Relaxed point defects in Ca4Sb2Te (I-42d)

Each is one defect in a periodic cell, named by the atoms that it adds and removes. Nearby atoms may have rearranged, and its site needn't be the most stable one. Unless it was free, the lattice is the bulk crystal's, which may come from another functional.

Ca in place of one Te atom (Ca33Sb16Te7, charge -4), relaxed in r2SCAN+rVV10:
56
Lattice="0 -9.4394 9.4342 9.4394 0 9.4342 -9.4394 0 9.4342" pbc="T T T"
Ca 0.691 -1.749 2.976
Sb 1.241 -2.387 5.937
Ca -1.637 -0.723 6.528
Te 4.66 -0.019 7.016
Ca 4.028 -3.069 7.604
Sb -2.381 -3.457 8.268
Ca 0.722 -3.08 8.927
Ca -0.773 -6.259 8.956
Te 0.003 -0.004 9.385
Ca 6.291 -0.709 9.932
Ca -3.065 -0.722 9.954
Sb -3.493 -7.084 10.641
Sb 3.487 -2.37 10.601
Sb -5.978 -2.326 10.639
Ca 3.002 -5.456 11.243
Ca 6.445 -3.954 11.234
Ca -3.098 -4.011 11.296
Te -0.048 -4.649 11.791
Ca -0.714 -7.695 12.402
Ca 0.742 -1.649 12.362
Sb -2.356 -1.223 12.925
Sb 2.363 -8.215 12.977
Sb 7.068 -1.214 12.993
Ca -4.025 -7.795 13.618
Ca 5.411 -7.75 13.608
Ca 4.026 -1.684 13.611
Ca -5.42 -1.635 13.616
Te -4.721 -4.713 14.108
Te 4.72 -4.718 14.074
Ca -7.809 -5.449 14.696
Ca 1.67 -5.415 14.684
Ca -1.632 -3.982 14.694
Ca 7.767 -4.019 14.688
Sb 8.196 -7.049 15.339
Sb 1.249 -2.38 15.34
Sb -1.236 -7.043 15.373
Ca -1.73 -0.675 15.887
Ca 1.636 -8.71 15.955
Te -4.658 -9.402 16.458
Ca -4.021 -6.345 17.034
Ca 5.464 -6.448 17.074
Ca 3.978 -2.977 17.08
Sb -7.083 -5.993 17.677
Sb 2.38 -5.98 17.701
Sb -2.349 -3.427 17.672
Ca -0.718 -6.372 18.368
Ca 0.768 -3.211 18.381
Ca 0.038 -0.024 18.843
Ca -6.244 -8.688 19.361
Ca 3.075 -8.711 19.389
Sb -3.468 -7.054 20.035
Ca 3.088 -5.419 20.731
Te 0.038 -4.791 21.227
Ca -0.736 -7.792 21.803
Sb 2.355 -8.209 22.356
Ca 1.741 -8.749 25.316

Ca in place of one Te atom (Ca33Sb16Te7, charge +3, atomic moments summing to 0.3 μB), loosely relaxed in r2SCAN+rVV10:
56
Lattice="0 -9.4394 9.4342 9.4394 0 9.4342 -9.4394 0 9.4342" pbc="T T T"
Ca 0.059 -0.018 0.1
Ca 0.726 -1.819 3.134
Sb 1.254 -2.423 6.012
Ca -1.615 -0.704 6.494
Te 4.652 -0.003 6.976
Ca 4.003 -3.065 7.613
Sb -2.409 -3.413 8.26
Ca -0.785 -6.037 8.885
Ca 0.706 -3.006 8.977
Te 0.006 0 9.396
Ca 6.04 -0.802 9.942
Ca -2.984 -0.703 9.902
Sb -3.257 -7.177 10.548
Sb -6.219 -2.232 10.537
Sb 3.419 -2.382 10.624
Ca 3.045 -5.428 11.28
Ca -3.055 -4.01 11.262
Ca 6.395 -3.996 11.277
Te 0.005 -4.642 11.83
Ca 0.714 -1.619 12.381
Ca -0.738 -7.616 12.556
Sb 2.265 -8.251 12.838
Sb -2.409 -1.244 12.889
Sb 7.168 -1.178 12.85
Ca -3.998 -7.777 13.591
Ca 5.383 -7.797 13.585
Ca -5.447 -1.65 13.588
Ca 4.058 -1.634 13.584
Te -4.72 -4.711 14.11
Te 4.719 -4.716 14.115
Ca -7.781 -5.445 14.7
Ca 1.653 -5.383 14.718
Ca 7.786 -4.051 14.719
Ca -1.659 -3.987 14.702
Sb 8.242 -7.132 15.435
Sb -1.25 -7.011 15.444
Sb 1.199 -2.295 15.438
Ca -1.753 -0.719 15.807
Ca 1.617 -8.729 15.922
Te -4.652 -9.423 16.411
Ca -3.999 -6.357 17.046
Ca 5.444 -6.403 17.028
Ca 3.99 -3.025 17.03
Sb -7.158 -6.126 17.743
Sb 2.407 -6.023 17.691
Sb -2.288 -3.315 17.737
Ca 0.774 -3.421 18.309
Ca -0.702 -6.44 18.411
Ca 3 -8.728 19.336
Ca -6 -8.609 19.38
Sb -3.403 -7.044 20.059
Ca 3.057 -5.42 20.692
Te -0.004 -4.789 21.262
Ca -0.712 -7.81 21.82
Sb 2.407 -8.184 22.315
Ca 1.757 -8.705 25.222

Ca in place of one Te atom (Ca33Sb16Te7, charge +1, atomic moments summing to 0.3 μB), loosely relaxed in r2SCAN+rVV10:
56
Lattice="0 -9.4394 9.4342 9.4394 0 9.4342 -9.4394 0 9.4342" pbc="T T T"
Ca 0.086 -0.007 0.141
Ca 0.71 -1.815 3.03
Sb 1.247 -2.395 5.958
Ca -1.61 -0.703 6.492
Ca 3.993 -3.081 7.614
Sb -2.389 -3.421 8.25
Ca -0.767 -6.088 8.872
Ca 0.719 -3.017 8.939
Ca 6.134 -0.793 9.94
Ca -3.015 -0.711 9.93
Sb -3.346 -7.13 10.575
Sb 3.436 -2.358 10.629
Sb -6.068 -2.3 10.583
Ca 3.061 -5.425 11.254
Ca -3.087 -3.995 11.252
Ca 6.394 -4.002 11.252
Te -0.004 -4.669 11.797
Ca 0.719 -1.632 12.376
Ca -0.747 -7.66 12.527
Sb 2.286 -8.231 12.858
Sb -2.383 -1.247 12.916
Sb 7.121 -1.2 12.902
Ca -4.013 -7.792 13.6
Ca 5.392 -7.798 13.587
Ca -5.443 -1.644 13.593
Ca 4.032 -1.633 13.609
Te -4.719 -4.718 14.118
Te 4.72 -4.716 14.106
Ca -7.79 -5.446 14.701
Ca 1.66 -5.396 14.712
Ca -1.651 -3.998 14.695
Ca 7.782 -4.03 14.706
Sb 8.211 -7.105 15.403
Sb -1.243 -7.029 15.412
Sb 1.209 -2.34 15.392
Ca 1.625 -8.725 15.923
Ca -1.73 -0.726 15.852
Te -4.624 -9.421 16.43
Te 4.665 -9.435 16.435
Ca 5.431 -6.377 17.042
Ca -3.999 -6.337 17.049
Ca 3.981 -3.018 17.056
Sb -7.101 -5.986 17.708
Sb 2.384 -6.002 17.701
Sb -2.353 -3.425 17.693
Ca -0.71 -6.402 18.386
Ca 0.738 -3.285 18.364
Te 0.003 -9.433 18.83
Ca -6.092 -8.649 19.309
Ca 3.02 -8.723 19.375
Sb -3.425 -7.065 20.056
Ca 3.074 -5.432 20.701
Te -0.008 -4.808 21.249
Ca -0.717 -7.818 21.816
Sb 2.38 -8.193 22.359
Ca 1.768 -8.723 25.331

Ca in place of one Te atom (Ca33Sb16Te7, charge -1, atomic moments summing to 0.3 μB), relaxed in r2SCAN+rVV10:
56
Lattice="0 -9.4394 9.4342 9.4394 0 9.4342 -9.4394 0 9.4342" pbc="T T T"
Ca 0.077 -0.039 0.194
Ca 0.715 -1.824 3.019
Sb 1.242 -2.394 5.953
Ca -1.62 -0.71 6.493
Ca 3.998 -3.075 7.611
Sb -2.383 -3.452 8.256
Ca -0.751 -6.279 8.935
Ca 0.705 -3.07 8.93
Te 0.005 0 9.384
Ca 6.198 -0.722 9.896
Ca -3.015 -0.722 9.958
Sb -3.498 -7.071 10.628
Sb 3.45 -2.351 10.613
Sb -6.003 -2.316 10.608
Ca 3.036 -5.43 11.241
Ca 6.397 -3.983 11.236
Ca -3.096 -4.001 11.262
Te -0.019 -4.633 11.78
Ca -0.738 -7.634 12.427
Ca 0.728 -1.629 12.372
Sb 2.317 -8.236 12.887
Sb 7.111 -1.197 12.909
Sb -2.364 -1.223 12.952
Ca -4.023 -7.79 13.609
Ca 5.411 -7.785 13.603
Ca -5.424 -1.631 13.605
Ca 4.028 -1.648 13.605
Te -4.722 -4.707 14.128
Te 4.719 -4.72 14.092
Ca -7.806 -5.459 14.695
Ca 1.668 -5.415 14.688
Ca -1.633 -3.969 14.691
Ca 7.766 -4.02 14.693
Sb 8.192 -7.044 15.34
Sb 1.257 -2.39 15.34
Sb -1.238 -7.034 15.378
Ca 1.622 -8.722 15.922
Ca -1.693 -0.664 15.951
Te -4.634 -9.425 16.438
Te 4.639 -9.436 16.435
Ca -3.994 -6.337 17.041
Ca 5.455 -6.408 17.065
Ca 3.988 -3.024 17.064
Sb -7.074 -5.956 17.685
Sb 2.382 -5.99 17.687
Sb -2.358 -3.449 17.685
Ca -0.706 -6.382 18.363
Ca 0.747 -3.223 18.35
Ca -6.128 -8.654 19.315
Ca 3.03 -8.71 19.395
Sb -3.429 -7.069 20.049
Ca 3.081 -5.425 20.697
Te 0.005 -4.811 21.217
Ca -0.723 -7.813 21.81
Sb 2.361 -8.205 22.387
Ca 1.694 -8.76 25.379

Ca in place of one Sb atom (Ca33Sb15Te8, charge +1, atomic moments summing to 0.6 μB), loosely relaxed in r2SCAN+rVV10:
56
Lattice="0 -9.4394 9.4342 9.4394 0 9.4342 -9.4394 0 9.4342" pbc="T T T"
Ca 0.702 -1.733 2.893
Sb -2.332 -1.204 3.543
Sb 1.27 -2.376 5.899
Ca -1.64 -0.682 6.546
Te -4.718 -0.008 7.025
Te 4.733 -0.014 7.1
Ca 4.019 -3.101 7.65
Sb -2.369 -3.493 8.24
Ca -0.65 -6.343 8.943
Ca 0.68 -2.993 8.893
Ca -3.17 -0.816 9.883
Ca 6.313 -0.689 9.956
Sb -3.456 -7.082 10.619
Sb -6.015 -2.476 10.617
Sb 3.437 -2.26 10.608
Ca -3.156 -4.005 11.237
Ca 6.335 -3.826 11.337
Ca 2.815 -5.166 11.371
Te -0.13 -4.651 11.759
Ca -0.654 -7.801 12.277
Ca 0.691 -1.597 12.326
Sb 2.52 -8.112 12.864
Sb -2.376 -1.13 12.936
Ca -3.976 -7.84 13.54
Ca -5.415 -1.599 13.557
Ca 4.003 -1.642 13.623
Ca 5.552 -7.821 13.934
Te -4.701 -4.708 14.087
Te 4.736 -4.726 14.093
Ca 1.676 -5.433 14.727
Ca -1.632 -3.985 14.657
Ca 7.799 -4.023 14.687
Ca -7.734 -5.448 14.762
Sb -1.143 -7.079 15.232
Sb 1.227 -2.381 15.315
Sb 8.291 -7.055 15.434
Ca 1.683 -8.732 15.91
Ca -1.626 -0.729 15.985
Ca -3.885 -6.361 16.722
Ca 3.993 -3.08 17.03
Ca 5.475 -6.336 17.127
Sb 2.395 -5.974 17.679
Sb -2.387 -3.554 17.708
Sb -6.89 -6.04 17.823
Ca -0.671 -6.377 18.237
Ca 0.694 -3.129 18.321
Te -0.099 -0.054 18.816
Te -0.075 -9.397 18.87
Ca -6.584 -9 19.309
Ca 3.031 -8.688 19.38
Ca -3.993 -7.072 20.057
Ca 3.036 -5.484 20.715
Te -0.059 -4.754 21.18
Ca -0.673 -7.753 21.857
Sb 2.374 -8.199 22.417
Ca 1.653 -8.755 25.38

Ca in place of one Sb atom (Ca33Sb15Te8, charge +3), relaxed in r2SCAN+rVV10:
56
Lattice="0 -9.4394 9.4342 9.4394 0 9.4342 -9.4394 0 9.4342" pbc="T T T"
Ca 0.685 -1.757 2.903
Sb -2.336 -1.178 3.568
Sb 1.274 -2.378 5.903
Ca -1.602 -0.691 6.554
Te 4.744 -0.027 7.108
Ca 4.012 -3.087 7.653
Sb -2.357 -3.524 8.228
Ca -0.646 -6.343 8.928
Ca 0.682 -2.991 8.896
Te 9.297 -0.06 9.375
Ca -3.061 -0.942 9.895
Ca 6.298 -0.661 9.959
Sb -3.45 -7.084 10.61
Sb -5.991 -2.43 10.617
Sb 3.452 -2.286 10.619
Ca -3.159 -4.055 11.24
Ca 2.726 -5.156 11.392
Ca 6.369 -3.723 11.352
Te -0.157 -4.646 11.767
Ca -0.645 -7.797 12.279
Ca 0.702 -1.612 12.331
Sb 2.566 -8.115 12.831
Sb -2.381 -1.092 12.937
Ca -3.944 -7.83 13.514
Ca -5.423 -1.621 13.586
Ca 4.008 -1.633 13.636
Ca 5.54 -7.86 13.969
Te 4.784 -4.775 13.981
Te -4.696 -4.694 14.054
Ca -1.611 -3.984 14.647
Ca 1.702 -5.427 14.727
Ca 7.827 -4.022 14.679
Ca -7.719 -5.448 14.775
Sb -1.116 -7.081 15.257
Sb 1.253 -2.38 15.324
Sb 8.302 -7.066 15.395
Ca 1.713 -8.732 15.901
Ca -1.62 -0.73 15.989
Te -4.651 -9.372 16.64
Ca -3.892 -6.289 16.6
Ca 4.009 -3.076 17.045
Ca 5.498 -6.349 17.123
Sb 2.439 -5.958 17.672
Sb -2.406 -3.638 17.731
Sb -6.836 -6.051 17.861
Ca -0.571 -6.369 18.235
Ca 0.697 -3.12 18.324
Te -0.063 -9.388 18.879
Ca -6.7 -9.006 19.305
Ca 3.042 -8.686 19.389
Ca -4.085 -6.988 19.967
Ca 3.034 -5.465 20.717
Te -0.081 -4.783 21.168
Ca -0.588 -7.789 21.837
Sb 2.419 -8.202 22.439
Ca 1.675 -8.759 25.386

Ca in place of one Sb atom (Ca33Sb15Te8, charge +5), loosely relaxed in r2SCAN+rVV10:
56
Lattice="0 -9.4394 9.4342 9.4394 0 9.4342 -9.4394 0 9.4342" pbc="T T T"
Ca 0.653 -1.806 2.914
Sb -2.348 -1.16 3.591
Sb 1.265 -2.381 5.903
Ca -1.604 -0.686 6.57
Te 4.755 -0.061 7.132
Ca 3.996 -3.095 7.658
Sb -2.38 -3.553 8.184
Ca 0.635 -2.925 8.889
Ca -0.64 -6.341 8.957
Te 9.241 -0.095 9.365
Ca -3.073 -1.063 9.905
Ca 6.254 -0.621 9.96
Sb -3.455 -7.086 10.611
Sb 3.41 -2.226 10.583
Sb -6.036 -2.473 10.662
Ca -3.215 -4.093 11.219
Ca 6.4 -3.611 11.304
Ca 2.61 -5.034 11.373
Te -0.235 -4.608 11.756
Ca -0.632 -7.808 12.252
Ca 0.712 -1.596 12.334
Sb 2.622 -8.089 12.768
Sb -2.394 -0.994 12.898
Ca -3.898 -7.803 13.499
Te 4.883 -4.939 13.632
Ca 4.025 -1.665 13.575
Ca -5.435 -1.616 13.59
Te -4.681 -4.665 14.047
Ca 5.564 -7.923 14.075
Ca -1.589 -4.003 14.63
Ca 7.835 -4.039 14.649
Ca 1.739 -5.432 14.702
Ca -7.683 -5.452 14.819
Sb -1.082 -7.088 15.22
Sb 1.306 -2.376 15.323
Sb 8.349 -7.066 15.436
Ca 1.742 -8.738 15.86
Ca -1.601 -0.719 15.986
Ca -3.873 -6.251 16.549
Te -4.584 -9.243 16.921
Ca 5.538 -6.374 17.148
Ca 4.001 -3.039 17.113
Sb 2.502 -5.941 17.629
Sb -2.407 -3.736 17.748
Sb -6.79 -6.064 17.927
Ca -0.465 -6.348 18.138
Ca 0.7 -3.124 18.324
Te -0.158 -9.308 18.937
Ca -6.793 -9.091 19.319
Ca 3.022 -8.651 19.382
Ca -4.331 -6.988 20.05
Ca 3.009 -5.49 20.733
Te -0.163 -4.851 21.112
Ca -0.465 -7.805 21.935
Sb 2.492 -8.214 22.486
Ca 1.714 -8.763 25.413

Ca in place of one Sb atom (Ca33Sb15Te8, charge -1, atomic moments summing to 0.6 μB), relaxed in r2SCAN+rVV10:
56
Lattice="0 -9.4394 9.4342 9.4394 0 9.4342 -9.4394 0 9.4342" pbc="T T T"
Ca 0.72 -1.704 2.897
Sb 1.295 -2.37 5.894
Ca -1.63 -0.695 6.527
Te -4.727 -0.03 6.974
Te 4.738 -0.005 7.098
Ca 4.037 -3.132 7.664
Sb -2.346 -3.5 8.243
Ca -0.63 -6.344 8.945
Ca 0.709 -3.025 8.887
Te 9.345 -0.057 9.404
Te 0.004 -0.008 9.369
Ca -3.12 -0.813 9.844
Ca 6.338 -0.752 9.981
Sb -3.438 -7.095 10.623
Sb -5.979 -2.464 10.606
Sb 3.45 -2.253 10.614
Ca -3.122 -3.998 11.24
Ca 6.33 -4.015 11.289
Ca 2.891 -5.187 11.361
Te -0.093 -4.65 11.769
Ca -0.638 -7.81 12.293
Ca 0.697 -1.575 12.311
Sb 2.526 -8.106 12.865
Sb -2.363 -1.089 12.911
Sb 7.109 -1.244 12.973
Ca -5.389 -1.565 13.55
Ca -3.969 -7.839 13.568
Ca 4.012 -1.639 13.616
Ca 5.505 -7.735 13.913
Te -4.692 -4.706 14.094
Te 4.707 -4.654 14.209
Ca 1.665 -5.424 14.723
Ca -1.637 -3.984 14.672
Ca 7.792 -4.02 14.662
Ca -7.727 -5.431 14.765
Sb -1.145 -7.08 15.245
Sb 1.209 -2.369 15.31
Sb 8.282 -7.05 15.429
Ca 1.684 -8.731 15.903
Ca -1.634 -0.717 15.969
Ca -3.902 -6.368 16.815
Ca 3.999 -3.068 17.025
Ca 5.473 -6.321 17.132
Sb 2.386 -5.978 17.685
Sb -2.366 -3.531 17.679
Sb -6.911 -6.051 17.801
Ca -0.701 -6.411 18.301
Ca 0.694 -3.126 18.327
Ca -6.563 -8.98 19.292
Ca 3.052 -8.687 19.381
Ca -3.952 -7.166 20.086
Ca 3.062 -5.469 20.71
Te 0.025 -4.697 21.219
Ca -0.68 -7.69 21.817
Sb 2.373 -8.174 22.409
Ca 1.649 -8.749 25.373

Ca in place of one Sb atom (Ca33Sb15Te8, charge -3), relaxed in r2SCAN+rVV10:
56
Lattice="0 -9.4394 9.4342 9.4394 0 9.4342 -9.4394 0 9.4342" pbc="T T T"
Ca 0.732 -1.705 2.914
Sb 1.287 -2.372 5.896
Ca -1.634 -0.67 6.515
Te -4.742 -0.051 6.969
Te 4.748 -0.005 7.095
Ca 4.043 -3.153 7.702
Sb -2.351 -3.523 8.207
Ca 0.712 -3.018 8.875
Ca -0.642 -6.358 8.962
Te 9.365 -0.045 9.403
Ca -3.112 -0.823 9.78
Ca 6.349 -0.767 9.972
Sb -3.453 -7.095 10.647
Sb -5.947 -2.433 10.587
Sb 3.436 -2.263 10.637
Ca -3.117 -3.979 11.232
Ca 2.89 -5.204 11.332
Ca 6.351 -4.021 11.281
Te -0.091 -4.658 11.765
Ca -0.662 -7.829 12.312
Ca 0.693 -1.56 12.296
Sb 2.482 -8.144 12.886
Sb -2.368 -1.056 12.883
Sb 7.101 -1.253 12.968
Ca -5.376 -1.586 13.545
Ca -3.983 -7.833 13.632
Ca 3.987 -1.645 13.605
Ca 5.523 -7.695 13.931
Te -4.679 -4.704 14.135
Te 4.663 -4.662 14.155
Ca 7.774 -4.099 14.591
Ca 1.652 -5.443 14.723
Ca -1.629 -3.969 14.674
Ca -7.722 -5.422 14.754
Sb -1.178 -7.056 15.26
Sb 1.189 -2.368 15.295
Sb 8.281 -7.071 15.446
Ca 1.68 -8.742 15.924
Ca -1.632 -0.714 15.96
Ca -3.933 -6.396 16.939
Ca 3.986 -3.072 16.984
Ca 5.479 -6.331 17.133
Sb 2.393 -5.965 17.695
Sb -2.344 -3.503 17.683
Sb -6.984 -6.026 17.773
Ca -0.688 -6.389 18.289
Ca 0.71 -3.102 18.328
Te 0.016 -9.437 18.777
Ca -6.559 -8.943 19.285
Ca 3.054 -8.702 19.355
Ca -3.849 -7.193 20.18
Ca 3.078 -5.457 20.735
Te 0.077 -4.681 21.208
Ca -0.682 -7.652 21.829
Sb 2.377 -8.179 22.396
Ca 1.651 -8.744 25.36

Ca in place of one Sb atom (Ca33Sb15Te8, charge +2, atomic moments summing to 0.3 μB), loosely relaxed in r2SCAN+rVV10:
56
Lattice="0 -9.4394 9.4342 9.4394 0 9.4342 -9.4394 0 9.4342" pbc="T T T"
Ca 0.706 -1.738 2.899
Sb -2.325 -1.195 3.551
Sb 1.277 -2.375 5.905
Ca -1.621 -0.695 6.55
Te 4.748 -0.023 7.104
Ca 4.014 -3.084 7.649
Sb -2.364 -3.505 8.234
Ca -0.644 -6.347 8.93
Ca 0.681 -2.993 8.896
Ca -3.164 -0.852 9.91
Ca 6.324 -0.673 9.959
Sb -3.445 -7.083 10.614
Sb -6.011 -2.479 10.624
Sb 3.462 -2.288 10.619
Ca -3.158 -4.026 11.231
Ca 6.387 -3.782 11.34
Ca 2.747 -5.171 11.39
Te -0.149 -4.646 11.766
Ca -0.645 -7.8 12.287
Ca 0.704 -1.601 12.33
Sb 2.524 -8.114 12.864
Sb -2.369 -1.098 12.946
Ca -3.956 -7.84 13.524
Ca -5.418 -1.607 13.562
Ca 4.017 -1.638 13.636
Ca 5.53 -7.859 13.942
Te 4.777 -4.766 14.002
Te -4.693 -4.698 14.062
Ca -1.616 -3.977 14.647
Ca 1.696 -5.434 14.732
Ca 7.821 -4.015 14.684
Ca -7.719 -5.445 14.764
Sb -1.137 -7.075 15.27
Sb 1.25 -2.382 15.324
Sb 8.296 -7.061 15.393
Ca 1.7 -8.732 15.912
Ca -1.61 -0.726 15.998
Te -4.669 -9.408 16.515
Ca -3.906 -6.303 16.638
Ca 4.005 -3.072 17.044
Ca 5.493 -6.345 17.121
Sb 2.43 -5.968 17.673
Sb -2.394 -3.607 17.719
Sb -6.863 -6.032 17.846
Ca -0.595 -6.369 18.273
Ca 0.703 -3.122 18.334
Te -0.093 -0.051 18.809
Te -0.073 -9.404 18.868
Ca -6.579 -9.018 19.321
Ca 3.041 -8.696 19.382
Ca -4.082 -7.04 19.998
Ca 3.04 -5.485 20.715
Te -0.036 -4.752 21.187
Ca -0.603 -7.759 21.81
Sb 2.405 -8.205 22.428
Ca 1.684 -8.752 25.392

Ca in place of one Sb atom (Ca33Sb15Te8, charge +4, atomic moments summing to 0.3 μB), relaxed in r2SCAN+rVV10:
56
Lattice="0 -9.4394 9.4342 9.4394 0 9.4342 -9.4394 0 9.4342" pbc="T T T"
Ca 0.675 -1.789 2.908
Sb -2.331 -1.164 3.58
Sb 1.277 -2.381 5.906
Ca -1.596 -0.687 6.564
Te 4.754 -0.044 7.111
Ca 4.009 -3.093 7.662
Sb -2.365 -3.527 8.214
Ca -0.645 -6.339 8.939
Ca 0.663 -2.958 8.899
Te 9.263 -0.082 9.367
Ca -3.056 -0.967 9.913
Ca 6.277 -0.646 9.96
Sb -3.449 -7.083 10.602
Sb -6.007 -2.448 10.632
Sb 3.446 -2.265 10.615
Ca -3.19 -4.063 11.226
Ca 2.642 -5.079 11.406
Ca 6.394 -3.662 11.351
Te -0.211 -4.628 11.762
Ca -0.636 -7.801 12.263
Ca 0.707 -1.603 12.334
Sb 2.621 -8.086 12.78
Sb -2.38 -1.075 12.933
Ca -3.928 -7.822 13.497
Ca -5.422 -1.621 13.587
Ca 4.02 -1.636 13.626
Te 4.823 -4.846 13.832
Ca 5.575 -7.898 13.998
Te -4.689 -4.683 14.047
Ca -1.605 -3.986 14.639
Ca 1.717 -5.431 14.73
Ca 7.838 -4.028 14.676
Ca -7.695 -5.451 14.795
Sb -1.095 -7.083 15.241
Sb 1.276 -2.382 15.327
Sb 8.333 -7.067 15.407
Ca 1.733 -8.735 15.878
Ca -1.613 -0.727 15.987
Ca -3.871 -6.276 16.555
Te -4.624 -9.323 16.754
Ca 5.516 -6.362 17.122
Ca 4.008 -3.063 17.072
Sb 2.461 -5.958 17.661
Sb -2.413 -3.701 17.754
Sb -6.797 -6.062 17.904
Ca -0.544 -6.379 18.214
Ca 0.696 -3.134 18.327
Te -0.084 -9.368 18.897
Ca -6.76 -9.061 19.3
Ca 3.037 -8.675 19.386
Ca -4.267 -6.926 19.973
Ca 3.023 -5.477 20.726
Te -0.112 -4.808 21.152
Ca -0.562 -7.797 21.853
Sb 2.438 -8.207 22.455
Ca 1.69 -8.764 25.394

Te in place of one Sb atom (Ca64Sb31Te17, charge +1), relaxed in r2SCAN+rVV10:
112
Lattice="9.4394 9.4394 -9.4342 9.4394 9.4394 9.4342 9.4394 -9.4394 -9.4342" pbc="T T T"
Ca 18.165 1.64 -15.975
Sb 16.518 -1.238 -15.333
Ca 14.879 1.648 -14.69
Ca 20.519 4.012 -13.596
Sb 17.652 2.361 -12.979
Ca 17.234 -0.711 -12.335
Te 14.166 -0.003 -11.795
Ca 13.44 -3.064 -11.253
Ca 14.872 3.071 -11.255
Ca 13.441 6.355 -11.258
Ca 22.882 6.372 -11.248
Sb 11.823 -5.962 -10.598
Sb 11.799 3.485 -10.615
Sb 21.238 3.488 -10.613
Sb 16.517 5.952 -10.615
Ca 10.141 -3.059 -9.97
Ca 18.166 3.072 -9.972
Ca 10.144 6.364 -9.977
Ca 19.586 6.369 -9.968
Te 18.874 0.002 -9.444
Ca 15.807 -0.688 -8.902
Ca 12.509 0.718 -8.895
Ca 15.789 8.656 -8.917
Ca 25.232 8.728 -8.894
Sb 12.924 -2.358 -8.255
Sb 15.389 2.359 -8.257
Sb 12.924 7.082 -8.259
Sb 22.353 7.084 -8.256
Ca 12.436 -5.397 -7.595
Ca 12.51 4.007 -7.615
Ca 21.949 4.009 -7.613
Ca 15.808 5.408 -7.606
Te 9.417 -4.713 -7.072
Te 9.435 4.718 -7.083
Te 18.877 4.721 -7.076
Ca 10.145 -1.637 -6.532
Ca 8.727 1.647 -6.538
Ca 18.166 1.648 -6.537
Ca 10.142 7.783 -6.539
Ca 19.595 7.782 -6.534
Ca 18.225 11.065 -6.501
Sb 7.073 -1.232 -5.898
Sb 16.517 -1.23 -5.901
Sb 11.798 1.239 -5.901
Sb 16.51 8.234 -5.915
Sb 11.824 10.684 -5.915
Sb 21.252 10.672 -5.893
Ca 5.43 1.642 -5.271
Ca 14.87 1.653 -5.255
Ca 13.44 7.784 -5.254
Ca 22.889 7.795 -5.255
Ca 13.44 -1.635 -5.248
Ca 14.876 11.064 -5.187
Te 14.165 4.725 -4.725
Ca 7.784 -4.006 -4.181
Ca 11.092 4.012 -4.183
Ca 20.529 4.003 -4.174
Ca 7.796 5.438 -4.188
Ca 17.233 5.432 -4.176
Ca 20.53 13.446 -4.168
Sb 10.673 -2.357 -3.535
Sb 8.202 2.363 -3.539
Sb 17.653 2.363 -3.538
Sb 10.671 7.082 -3.544
Sb 20.11 7.076 -3.537
Sb 17.639 11.799 -3.542
Ca 7.794 -0.712 -2.904
Ca 17.224 -0.71 -2.898
Ca 11.092 0.715 -2.906
Ca 17.235 8.724 -2.888
Ca 20.531 10.148 -2.892
Ca 11.088 10.155 -2.898
Te 14.156 0.005 -2.366
Te 14.158 9.441 -2.363
Te 4.726 0.021 -2.315
Ca 5.438 3.101 -1.889
Ca 14.88 3.076 -1.819
Ca 13.45 6.363 -1.819
Ca 14.869 12.521 -1.803
Sb 11.813 3.491 -1.186
Sb 7.071 5.926 -1.165
Sb 16.519 5.958 -1.181
Sb 16.513 15.395 -1.183
Ca 8.785 3.093 -0.573
Ca 18.164 3.08 -0.535
Ca 10.155 6.382 -0.539
Ca 18.165 12.514 -0.539
Te 9.4 0.024 0.011
Te 18.858 -0.002 -0.012
Te 18.875 9.446 -0.005
Ca 2.999 0.681 0.521
Ca 12.511 0.716 0.535
Ca 15.804 8.727 0.541
Ca 12.509 10.151 0.539
Te 5.959 2.36 1.178
Sb 15.392 2.361 1.178
Sb 12.914 7.077 1.177
Sb 15.395 11.798 1.177
Ca 12.509 4.006 1.825
Ca 15.792 5.432 1.821
Ca 6.353 5.504 1.844
Ca 15.803 14.872 1.818
Te 9.402 4.696 2.342
Ca 10.148 7.793 2.893
Sb 11.798 10.673 3.534
Ca 13.442 7.789 4.177
Te 4.724 4.704 4.67
Te 14.155 4.718 4.717
Te 14.159 14.161 4.715
Ca 7.795 5.433 5.261
Sb 10.674 7.078 5.889
Ca 11.079 10.147 6.525
